Relaxed structures: Pnma CaMnO3(010) on P4/nmm SmSF(001)

1 cell of CaMnO3(010) on 2 of SmSF(001), with [100] along [110]; the film is strained by +4.3% and +3.5% in the plane and −2.5% along its normal. The learned potential PET-MAD placed the film on the substrate, for up to three pairs of terminations. DFT then relaxed up to 6 Å on each side of the interface, with the rest of the substrate held and the rest of the film rigid, and the same atoms of each slab alone.

The interface (12 Ca, 12 F, 12 Mn, 36 O, 12 S and 12 Sm atoms), relaxed in r2SCAN+rVV10:
96
Lattice="3.8662 3.8662 0 -3.8662 3.8662 0 0 0 53.76" pbc="T T F"
S -1.927 3.867 6.52
S 1.939 3.867 6.52
Sm 0.008 1.929 7.45
Sm 0.008 5.796 7.45
F -1.93 1.934 8.955
F -3.859 3.866 8.955
F 0.007 3.866 8.955
F -1.93 5.8 8.955
Sm -1.935 3.866 10.478
Sm 1.931 3.866 10.478
S 0 1.933 11.282
S 0 5.799 11.282
S -1.933 3.866 13.301
S 1.933 3.866 13.301
Sm 0 1.933 14.159
Sm 0 5.799 14.159
F 0 0 15.719
F -1.933 1.933 15.719
F 1.933 1.933 15.719
F 0 3.866 15.719
Sm -1.933 3.866 17.278
Sm 1.933 3.866 17.278
S 0 1.933 18.136
S 0 5.799 18.136
S -1.933 3.866 20.155
S 1.933 3.866 20.155
Sm 0 1.937 21.073
Sm -0.002 5.804 21.072
F 1.932 2.013 22.517
F 0.058 3.873 22.532
F 3.798 3.872 22.527
F 1.931 5.753 22.537
Sm 1.927 3.881 23.871
S 0.067 1.906 24.998
S -0.07 5.812 25.005
Sm -1.942 3.81 25.767
O 1.954 5.633 27.119
O -0.221 3.81 27.277
Mn 0.025 1.921 27.363
Mn 0.066 5.739 27.363
O -3.587 3.801 27.488
O -1.915 5.801 27.513
Ca 2.093 3.905 29.091
O -0.298 2.037 29.178
Ca -1.783 3.938 29.236
O 0.263 5.476 29.181
O 1.953 2.129 30.676
O -3.608 3.813 30.7
Mn 0.014 1.851 30.987
Mn 0.012 5.745 30.988
O -0.243 3.817 31.23
O 1.955 5.497 31.256
O 0.358 1.645 32.788
Ca -2.04 3.638 32.789
Ca 1.783 3.677 32.789
O -0.204 6.093 32.788
O -0.251 3.819 34.32
O 1.953 5.483 34.325
Mn 0.011 1.884 34.594
Mn 0.011 5.751 34.594
O 1.935 2.15 34.864
O -3.593 3.815 34.87
O -0.336 2.125 36.4
Ca -1.804 3.997 36.4
Ca 2.106 3.956 36.399
O 0.229 5.409 36.399
O 1.935 2.15 37.935
O -3.593 3.815 37.931
Mn 0.011 1.886 38.206
Mn 0.012 5.751 38.205
O -0.251 3.82 38.482
O 1.955 5.482 38.475
O 0.358 1.645 40.011
Ca -2.04 3.638 40.012
Ca 1.783 3.677 40.011
O -0.204 6.093 40.011
O -0.251 3.819 41.543
O 1.953 5.483 41.548
Mn 0.011 1.884 41.817
Mn 0.011 5.751 41.817
O 1.935 2.15 42.087
O -3.593 3.815 42.093
O -0.338 2.109 43.632
Ca 2.101 3.944 43.606
Ca -1.798 3.976 43.608
O 0.228 5.4 43.629
O 1.941 2.127 45.163
O -3.616 3.816 45.163
Mn -0.011 1.883 45.469
Mn 0.005 5.732 45.47
O -0.246 3.824 45.698
O 1.945 5.497 45.693
Ca 1.87 3.581 47.043
Ca -2.161 3.741 47.046
O 0.293 1.725 47.26
O -0.15 6.04 47.262

The strained slab of Pnma CaMnO3(010) alone (12 Ca, 12 Mn and 36 O atoms), relaxed in r2SCAN+rVV10:
60
Lattice="3.8662 3.8662 0 -3.8662 3.8662 0 0 0 33.6" pbc="T T F"
O -0.268 3.849 6.844
O 1.989 5.458 6.844
Mn 0.027 2.171 7.196
Mn 0.312 5.753 7.196
O 1.763 2.087 7.335
O 0.228 7.488 7.335
Ca 2.224 3.896 8.805
Ca -1.829 4.084 8.804
O -0.404 2.123 8.918
O 0.263 5.32 8.918
O 1.912 2.129 10.394
O -3.596 3.77 10.389
Mn 0.055 1.959 10.732
Mn 0.1 5.783 10.73
O -0.216 3.804 11.015
O 1.945 5.508 11.014
O 0.378 1.667 12.515
Ca -2.021 3.66 12.516
Ca 1.803 3.699 12.515
O -0.185 6.115 12.515
O -0.231 3.841 14.047
O 1.973 5.505 14.052
Mn 0.031 1.906 14.321
Mn 0.031 5.772 14.321
O 1.954 2.172 14.591
O -3.573 3.837 14.597
O -0.316 2.147 16.126
Ca -1.784 4.019 16.127
Ca 2.126 3.978 16.126
O 0.249 5.431 16.126
O 1.954 2.172 17.662
O -3.573 3.837 17.658
Mn 0.031 1.907 17.932
Mn 0.031 5.773 17.932
O -0.232 3.842 18.209
O 1.974 5.503 18.202
O 0.378 1.667 19.738
Ca -2.021 3.66 19.738
Ca 1.803 3.699 19.738
O -0.185 6.115 19.738
O -0.231 3.841 21.269
O 1.973 5.505 21.274
Mn 0.031 1.906 21.544
Mn 0.031 5.772 21.543
O 1.954 2.172 21.814
O -3.573 3.837 21.819
Ca -1.779 3.998 23.335
Ca 2.12 3.966 23.332
O -0.318 2.131 23.358
O 0.248 5.422 23.356
O 1.961 2.149 24.89
O -3.596 3.838 24.89
Mn 0.009 1.905 25.196
Mn 0.025 5.754 25.197
O -0.226 3.846 25.424
O 1.964 5.519 25.419
Ca 1.89 3.603 26.77
Ca -2.142 3.763 26.772
O 0.313 1.747 26.987
O -0.13 6.061 26.988

The interface (12 Ca, 12 F, 12 Mn, 36 O, 12 S and 12 Sm atoms), relaxed in r2SCAN+rVV10:
96
Lattice="3.8662 3.8662 0 -3.8662 3.8662 0 0 0 56" pbc="T T F"
S -1.927 3.867 7.374
S 1.939 3.867 7.374
Sm 0.008 1.929 8.303
Sm 0.008 5.796 8.303
F -1.93 1.934 9.809
F -3.859 3.866 9.809
F 0.007 3.866 9.809
F -1.93 5.8 9.809
Sm -1.935 3.866 11.332
Sm 1.931 3.866 11.332
S 0 1.933 12.136
S 0 5.799 12.136
S -1.933 3.866 14.155
S 1.933 3.866 14.155
Sm 0 1.933 15.013
Sm 0 5.799 15.013
F 0 0 16.573
F -1.933 1.933 16.573
F 1.933 1.933 16.573
F 0 3.866 16.573
Sm -1.933 3.866 18.132
Sm 1.933 3.866 18.132
S 0 1.933 18.99
S 0 5.799 18.99
S -1.933 3.866 21.009
S 1.933 3.866 21.009
Sm 0.002 1.931 21.909
Sm 0.003 5.796 21.91
F 1.94 1.964 23.406
F 0.028 3.857 23.447
F 3.834 3.859 23.405
F 1.942 5.771 23.445
Sm 1.951 3.847 24.765
Sm -1.87 3.807 25.8
S -0.004 5.806 25.843
S 0.058 1.869 25.852
O -1.771 3.687 28.062
O 1.674 4.032 28.238
Ca -0.015 2.095 28.541
Ca 0.123 5.771 28.537
O 0.011 0.122 29.773
O -1.824 5.804 29.798
Mn -1.966 3.902 30.011
Mn 1.928 3.869 29.992
O 1.834 5.839 30.246
O -0.017 3.783 30.273
O -2.16 4.206 31.843
Ca -0.16 1.832 31.897
O 2.256 3.676 31.874
Ca -0.125 5.679 31.897
O 0.014 3.622 33.394
O 1.676 5.824 33.389
Mn -1.928 3.889 33.663
Mn 1.938 3.889 33.663
O -0.005 0.289 33.933
O -1.666 5.82 33.938
Ca 0.166 2.095 35.468
O -1.71 3.548 35.468
O 1.591 4.13 35.468
Ca 0.123 6.002 35.468
O -0.005 0.289 37.004
O -1.666 5.82 37
Mn -1.928 3.89 37.274
Mn 1.938 3.891 37.274
O 0.015 3.62 37.544
O 1.676 5.825 37.551
Ca -0.156 1.816 39.08
O 2.285 3.65 39.08
O -2.144 4.232 39.079
Ca -0.114 5.643 39.08
O 0.014 3.622 40.616
O 1.676 5.824 40.611
Mn -1.928 3.889 40.885
Mn 1.938 3.889 40.885
O -0.005 0.289 41.155
O -1.666 5.82 41.161
Ca 0.166 2.095 42.691
O -1.71 3.548 42.691
O 1.591 4.13 42.691
Ca 0.123 6.002 42.691
O -0.079 0.313 44.106
O -1.658 5.753 44.104
Mn 2.022 3.701 44.505
Mn -2.135 3.991 44.508
O -2.144 2.237 44.919
O 0.269 3.691 44.915
O 2.675 3.6 46.287
O -2.233 4.644 46.289
Ca -0.41 2.081 46.482
Ca 0.113 5.425 46.481
O -2.157 2.469 47.956
Mn 2.168 3.396 48.036
O 0.502 3.679 47.955
Mn -2.439 4.136 48.037
O -0.282 0.496 48.59
O -1.478 5.554 48.592

The strained slab of Pnma CaMnO3(010) alone (12 Ca, 12 Mn and 36 O atoms), relaxed in r2SCAN+rVV10:
60
Lattice="3.8662 3.8662 0 -3.8662 3.8662 0 0 0 33.6" pbc="T T F"
O -1.785 3.599 6.605
O 1.61 4.07 6.605
Ca 0.065 2.21 6.859
Ca 0.222 5.919 6.859
O -0.02 0.295 8.143
O -1.694 5.834 8.141
Mn -1.943 3.919 8.394
Mn 1.929 3.912 8.395
O -0.019 3.657 8.695
O 1.668 5.836 8.696
Ca -0.187 1.83 10.292
O 2.253 3.685 10.254
O -2.166 4.244 10.256
Ca -0.158 5.669 10.292
O -0.009 3.638 11.788
O 1.653 5.84 11.783
Mn -1.951 3.906 12.057
Mn 1.915 3.906 12.057
O -0.028 0.305 12.327
O -1.689 5.837 12.333
Ca 0.143 2.111 13.862
O -1.733 3.564 13.862
O 1.568 4.146 13.863
Ca 0.1 6.019 13.863
O -0.028 0.305 15.398
O -1.689 5.836 15.394
Mn -1.951 3.906 15.668
Mn 1.915 3.907 15.668
O -0.008 3.637 15.938
O 1.653 5.841 15.945
Ca -0.179 1.832 17.474
O 2.262 3.666 17.474
O -2.167 4.248 17.474
Ca -0.137 5.66 17.475
O -0.009 3.638 19.011
O 1.653 5.84 19.006
Mn -1.951 3.906 19.28
Mn 1.915 3.906 19.28
O -0.028 0.305 19.55
O -1.689 5.837 19.555
Ca 0.143 2.111 21.085
O -1.733 3.564 21.085
O 1.568 4.146 21.085
Ca 0.1 6.019 21.085
O -0.102 0.329 22.5
O -1.681 5.769 22.499
Mn 1.999 3.717 22.9
Mn -2.158 4.007 22.902
O -2.167 2.253 23.313
O 0.246 3.707 23.31
O 2.652 3.616 24.681
O -2.256 4.661 24.683
Ca -0.433 2.098 24.876
Ca 0.09 5.441 24.875
O 0.479 3.696 26.35
O -2.179 2.486 26.351
Mn 2.145 3.413 26.43
Mn -2.462 4.152 26.431
O -0.305 0.512 26.984
O -1.501 5.57 26.987
